Relaxed structures from a DFT study of NH adsorbed on bare RuAl(110)

They can include metastable forms and reference structures, such as a clean host or a free molecule. Learned potentials proposed many of the starting structures, and made any amorphous part.

A slab (Al32HNRu32), relaxed in r2SCAN+rVV10 with the first 32 atoms held:
66
Lattice="11.9071 0 0 -5.9535 8.4196 0 0 0 23" pbc="T T F"
Al 1.488 0 5
Al 4.465 0 5
Al 7.442 0 5
Al 10.419 0 5
Ru 0 2.105 5
Ru 2.977 2.105 5
Ru 5.954 2.105 5
Ru 8.93 2.105 5
Al -1.488 4.21 5
Al 1.488 4.21 5
Al 4.465 4.21 5
Al 7.442 4.21 5
Ru -2.977 6.315 5
Ru 0 6.315 5
Ru 2.977 6.315 5
Ru 5.954 6.315 5
Ru 0 0 7.105
Ru 2.977 0 7.105
Ru 5.954 0 7.105
Ru 8.93 0 7.105
Al -1.488 2.105 7.105
Al 1.488 2.105 7.105
Al 4.465 2.105 7.105
Al 7.442 2.105 7.105
Ru -2.977 4.21 7.105
Ru 0 4.21 7.105
Ru 2.977 4.21 7.105
Ru 5.954 4.21 7.105
Al -4.465 6.315 7.105
Al -1.488 6.315 7.105
Al 1.488 6.315 7.105
Al 4.465 6.315 7.105
Al 4.464 0.002 9.21
Al 7.43 0 9.168
Al 10.417 0.003 9.195
Ru -0.008 2.1 9.198
Ru 2.976 2.108 9.187
Ru 5.953 2.109 9.185
Ru 8.939 2.104 9.196
Al -1.484 4.222 9.183
Al 1.487 4.212 9.185
Al 4.464 4.204 9.192
Al 7.441 4.212 9.182
Ru -2.974 6.311 9.185
Ru -0.001 6.315 9.185
Ru 2.986 6.324 9.223
Ru 5.943 6.323 9.223
Al -4.451 8.416 9.169
Ru -0.015 0.038 11.343
Ru 8.943 0.039 11.343
Al 4.468 2.04 11.298
Al 1.452 2.104 11.289
Al 7.478 2.105 11.284
Al -1.491 2.193 11.258
Ru 2.958 4.131 11.289
Ru 5.977 4.135 11.288
Ru -2.978 4.231 11.278
Ru -0.001 4.228 11.285
Al 4.465 6.132 11.341
Al 1.484 6.28 11.265
Al 7.446 6.289 11.261
Al -1.486 6.359 11.302
Ru -3.037 8.418 11.292
Ru 0.064 8.418 11.289
N 4.462 7.637 12.448
H 4.459 7.83 13.447

A slab (Al32HNRu32), relaxed in rev-vdW-DF2 with the first 32 atoms held:
66
Lattice="11.9714 0 0 -5.9857 8.465 0 0 0 23.1242" pbc="T T F"
Al 1.496 0 5.027
Al 4.489 0 5.027
Al 7.482 0 5.027
Al 10.475 0 5.027
Ru 0 2.116 5.027
Ru 2.993 2.116 5.027
Ru 5.986 2.116 5.027
Ru 8.978 2.116 5.027
Al -1.496 4.233 5.027
Al 1.496 4.233 5.027
Al 4.489 4.233 5.027
Al 7.482 4.233 5.027
Ru -2.993 6.349 5.027
Ru 0 6.349 5.027
Ru 2.993 6.349 5.027
Ru 5.986 6.349 5.027
Ru 0 0 7.143
Ru 2.993 0 7.143
Ru 5.986 0 7.143
Ru 8.978 0 7.143
Al -1.496 2.116 7.143
Al 1.496 2.116 7.143
Al 4.489 2.116 7.143
Al 7.482 2.116 7.143
Ru -2.993 4.233 7.143
Ru 0 4.233 7.143
Ru 2.993 4.233 7.143
Ru 5.986 4.233 7.143
Al -4.489 6.349 7.143
Al -1.496 6.349 7.143
Al 1.496 6.349 7.143
Al 4.489 6.349 7.143
Al 4.49 0 9.223
Al 7.483 0.01 9.235
Al 10.476 0 9.226
Ru 0.009 2.122 9.246
Ru 2.984 2.119 9.244
Ru 5.987 2.117 9.233
Ru 8.978 2.118 9.234
Al -1.505 4.237 9.213
Al 1.498 4.231 9.242
Al 4.496 4.234 9.211
Ru 5.986 6.349 9.236
Ru -2.994 6.352 9.235
Al -4.493 8.454 9.226
Al 7.483 4.233 9.253
Ru 0.012 6.342 9.273
Ru 2.982 6.342 9.274
Ru 5.961 0.081 11.325
Ru 9 0.084 11.328
Al 1.499 2.023 11.34
Ru -2.926 4.234 11.33
Ru 5.917 4.236 11.328
Al -1.49 6.376 11.349
Ru -2.99 8.439 11.318
Ru 5.985 8.442 11.324
Al -1.457 2.116 11.371
Al 4.45 2.115 11.37
Al 7.48 2.186 11.383
Ru 0.016 4.185 11.387
Ru 2.978 4.185 11.386
Al 7.481 6.302 11.39
Al 4.484 6.384 11.352
Al 1.496 6.55 11.423
N 1.498 5.017 12.503
H 1.492 4.832 13.512

A slab (Al32HNRu32), relaxed in vdW-DF2 with the first 32 atoms held:
66
Lattice="12.2309 0 0 -6.1155 8.6486 0 0 0 23.6256" pbc="T T F"
Al 1.528 0 5.136
Al 4.586 0 5.136
Al 7.644 0 5.136
Al 10.702 0 5.136
Ru 0 2.162 5.136
Ru 3.058 2.162 5.136
Ru 6.116 2.162 5.136
Ru 9.173 2.162 5.136
Al -1.529 4.324 5.136
Al 1.529 4.324 5.136
Al 4.586 4.324 5.136
Al 7.644 4.324 5.136
Ru -3.058 6.487 5.136
Ru 0 6.487 5.136
Ru 3.058 6.487 5.136
Ru 6.116 6.487 5.136
Ru 0 0 7.298
Ru 3.058 0 7.298
Ru 6.116 0 7.298
Ru 9.173 0 7.298
Al -1.528 2.162 7.298
Al 1.529 2.162 7.298
Al 4.586 2.162 7.298
Al 7.644 2.162 7.298
Ru -3.058 4.324 7.298
Ru 0 4.324 7.298
Ru 3.058 4.324 7.298
Ru 6.116 4.324 7.298
Al -4.586 6.487 7.298
Al -1.528 6.487 7.298
Al 1.529 6.487 7.298
Al 4.586 6.487 7.298
Al 4.586 0.001 9.42
Al 7.646 0.017 9.433
Al 10.704 0 9.423
Ru 0.011 2.168 9.44
Ru 3.046 2.165 9.438
Ru 6.117 2.167 9.426
Ru 9.173 2.168 9.427
Al -1.532 4.331 9.414
Al 1.53 4.326 9.44
Al 4.589 4.328 9.413
Ru -3.059 6.489 9.429
Ru 6.116 6.485 9.43
Al -4.59 8.635 9.425
Al 7.645 4.326 9.452
Ru 0.016 6.482 9.48
Ru 3.043 6.482 9.481
Ru 6.08 0.103 11.576
Ru 9.204 0.106 11.577
Al 1.531 2.059 11.575
Al -1.482 2.159 11.614
Al 4.54 2.161 11.609
Al 7.642 2.241 11.63
Ru -2.988 4.327 11.576
Ru 0.009 4.259 11.639
Ru 3.049 4.26 11.64
Ru 6.043 4.328 11.575
Al 7.644 6.432 11.636
Al -1.523 6.521 11.583
Al 4.581 6.53 11.587
Ru -3.058 8.619 11.568
Ru 6.118 8.622 11.573
Al 1.528 6.755 11.679
N 1.53 5.211 12.73
H 1.531 5.057 13.738

A slab (Al32HNRu32), relaxed in RPBE with the first 32 atoms held:
66
Lattice="12.0857 0 0 -6.0428 8.5458 0 0 0 23.345" pbc="T T F"
Al 1.51 0 5.075
Al 4.532 0 5.075
Al 7.554 0 5.075
Al 10.575 0 5.075
Ru 0 2.137 5.075
Ru 3.022 2.137 5.075
Ru 6.043 2.137 5.075
Ru 9.064 2.137 5.075
Al -1.51 4.273 5.075
Al 1.51 4.273 5.075
Al 4.532 4.273 5.075
Al 7.554 4.273 5.075
Ru -3.022 6.41 5.075
Ru 0 6.41 5.075
Ru 3.022 6.41 5.075
Ru 6.043 6.41 5.075
Ru 0 0 7.212
Ru 3.022 0 7.212
Ru 6.043 0 7.212
Ru 9.064 0 7.212
Al -1.51 2.137 7.212
Al 1.51 2.137 7.212
Al 4.532 2.137 7.212
Al 7.554 2.137 7.212
Ru -3.022 4.273 7.212
Ru 0 4.273 7.212
Ru 3.022 4.273 7.212
Ru 6.043 4.273 7.212
Al -4.532 6.41 7.212
Al -1.51 6.41 7.212
Al 1.51 6.41 7.212
Al 4.532 6.41 7.212
Al 4.533 0.001 9.318
Al 7.555 0.011 9.329
Al 10.576 0 9.321
Ru 0.009 2.143 9.329
Ru 3.012 2.139 9.327
Ru 6.043 2.136 9.316
Ru 9.065 2.137 9.318
Al -1.52 4.278 9.308
Al 1.512 4.271 9.335
Al 4.54 4.275 9.306
Al 7.554 4.273 9.348
Ru -3.023 6.414 9.317
Ru 6.043 6.41 9.317
Al -4.536 8.535 9.32
Ru 0.013 6.403 9.356
Ru 3.01 6.403 9.356
Ru 6.018 0.08 11.444
Ru 9.085 0.083 11.446
Al 1.513 2.045 11.424
Ru -2.956 4.277 11.448
Ru 5.974 4.278 11.446
Al -1.509 6.436 11.431
Al 4.53 6.444 11.435
Ru -3.019 8.522 11.435
Ru 6.043 8.525 11.441
Al -1.472 2.139 11.455
Al 4.495 2.139 11.452
Al 7.551 2.206 11.465
Ru 0.022 4.23 11.51
Ru 3.001 4.23 11.51
Al 7.552 6.365 11.472
Al 1.511 6.604 11.507
N 1.513 5.078 12.624
H 1.515 4.901 13.632
